Relaxed structures: F-43m ScNiSb(110) on Fm-3m Li2Se(110)

1 cell of ScNiSb(110) on 1 of Li2Se(110), with [1-10] along [1-10]; the film is strained by −1.8% and −1.8% in the plane and +1.2% along its normal. The learned potential PET-MAD placed the film on the substrate, for up to three pairs of terminations. DFT then relaxed up to 6 Å on each side of the interface, with the rest of the substrate held and the rest of the film rigid, and the same atoms of each slab alone.

The interface (18 Li, 11 Ni, 11 Sb, 11 Sc and 9 Se atoms), relaxed in r2SCAN+rVV10:
60
Lattice="4.2101 0 0 0 5.9539 0 0 0 56" pbc="T T F"
Se 0.004 5.953 7.598
Li 2.107 1.322 7.703
Li 2.109 4.629 7.697
Se 2.108 2.977 9.642
Li 4.21 1.465 9.681
Li 0 4.489 9.685
Se 0.001 0 11.795
Li 2.105 1.487 11.778
Li 2.109 4.47 11.779
Li 0 1.489 13.873
Se 2.105 2.977 13.873
Li 0 4.465 13.873
Se 0 0 15.978
Li 2.105 1.489 15.978
Li 2.105 4.465 15.978
Li 0 1.489 18.083
Se 2.105 2.977 18.083
Li 0 4.465 18.083
Se 0 0.006 20.199
Li 2.106 1.485 20.164
Li 2.106 4.479 20.158
Se 2.106 2.983 22.223
Li 0.001 1.49 22.318
Li 0.002 4.477 22.295
Li 2.105 1.567 24.31
Li 2.106 4.367 24.27
Se 0.004 0.021 24.506
Sb 2.128 2.93 26.639
Ni 0.024 1.369 26.721
Sc 2.128 5.861 26.741
Sc 0.023 2.84 28.802
Sb 0.023 5.84 28.846
Ni 2.128 4.379 28.851
Ni 0.023 1.371 30.994
Sb 2.128 2.875 30.994
Sc 2.128 5.84 31.005
Sc 0.022 2.857 33.163
Ni 2.129 4.346 33.163
Sb 0.023 5.848 33.163
Ni 0.024 1.369 35.334
Sb 2.128 2.87 35.334
Sc 2.128 5.833 35.334
Sc 0.022 2.857 37.505
Ni 2.129 4.346 37.505
Sb 0.023 5.848 37.505
Ni 0.024 1.369 39.676
Sb 2.128 2.87 39.675
Sc 2.128 5.833 39.675
Sc 0.022 2.857 41.846
Ni 2.129 4.346 41.847
Sb 0.023 5.848 41.846
Ni 0.024 1.371 43.995
Sb 2.128 2.872 43.998
Sc 2.129 5.835 43.996
Ni 2.13 4.353 46.135
Sc 0.026 2.865 46.182
Sb 0.022 5.84 46.15
Ni 0.026 1.467 48.16
Sc 2.128 5.874 48.273
Sb 2.129 2.911 48.474

The strained slab of F-43m ScNiSb(110) alone (11 Ni, 11 Sb and 11 Sc atoms), relaxed in r2SCAN+rVV10:
33
Lattice="4.2101 0 0 0 5.9539 0 0 0 35.84" pbc="T T F"
Sb 2.128 2.962 6.936
Sc 2.128 5.918 7.148
Ni 0.023 1.462 7.265
Sc 0.023 2.868 9.226
Ni 2.128 4.403 9.263
Sb 0.023 5.845 9.258
Ni 0.023 1.38 11.422
Sb 2.128 2.885 11.408
Sc 2.128 5.85 11.416
Sc 0.023 2.865 13.579
Ni 2.129 4.354 13.579
Sb 0.023 5.856 13.579
Sb 2.128 2.879 15.75
Sc 2.128 5.842 15.75
Ni 0.024 1.377 15.75
Sc 0.023 2.865 17.921
Ni 2.129 4.354 17.921
Sb 0.023 5.856 17.921
Ni 0.024 1.377 20.092
Sb 2.128 2.879 20.091
Sc 2.128 5.842 20.091
Sc 0.023 2.865 22.262
Ni 2.129 4.354 22.263
Sb 0.023 5.856 22.262
Ni 0.024 1.379 24.411
Sb 2.128 2.881 24.414
Sc 2.13 5.843 24.412
Sc 0.026 2.873 26.598
Ni 2.13 4.362 26.551
Sb 0.023 5.848 26.566
Ni 0.026 1.476 28.576
Sc 2.128 5.882 28.689
Sb 2.129 2.92 28.89
